Relaxed crystal structures

Cs2CaF4 (I4/mmm), relaxed in r2SCAN0:
{"group": "I4/mmm", "cell": {"a": 4.475, "c": 14.818}, "sites": [["Cs", "4e", 0, 0, 0.3506], ["Ca", "2a", 0, 0, 0], ["F", "4c", 0, 0.5, 0], ["F", "4e", 0, 0, 0.1514]]}

Rb2MgF4 (I4/mmm), relaxed in r2SCAN0:
{"group": "I4/mmm", "cell": {"a": 4.032, "c": 13.717}, "sites": [["Rb", "4e", 0, 0, 0.3514], ["Mg", "2a", 0, 0, 0], ["F", "4c", 0, 0.5, 0], ["F", "4e", 0, 0, 0.1442]]}

K2MgF4 (I4/mmm), relaxed in r2SCAN0:
{"group": "I4/mmm", "cell": {"a": 3.938, "c": 13.055}, "sites": [["K", "4e", 0, 0, 0.3524], ["Mg", "2a", 0, 0, 0], ["F", "4c", 0, 0.5, 0], ["F", "4e", 0, 0, 0.1519]]}

K2ZnF4 (I4/mmm), relaxed in r2SCAN0:
{"group": "I4/mmm", "cell": {"a": 4.023, "c": 13.007}, "sites": [["K", "4e", 0, 0, 0.3547], ["Zn", "2a", 0, 0, 0], ["F", "4c", 0, 0.5, 0], ["F", "4e", 0, 0, 0.1544]]}

Cs2MgF4 (I4/mmm), relaxed in r2SCAN0:
{"group": "I4/mmm", "cell": {"a": 4.16, "c": 14.669}, "sites": [["Cs", "4e", 0, 0, 0.3501], ["Mg", "2a", 0, 0, 0], ["F", "4c", 0, 0.5, 0], ["F", "4e", 0, 0, 0.1332]]}
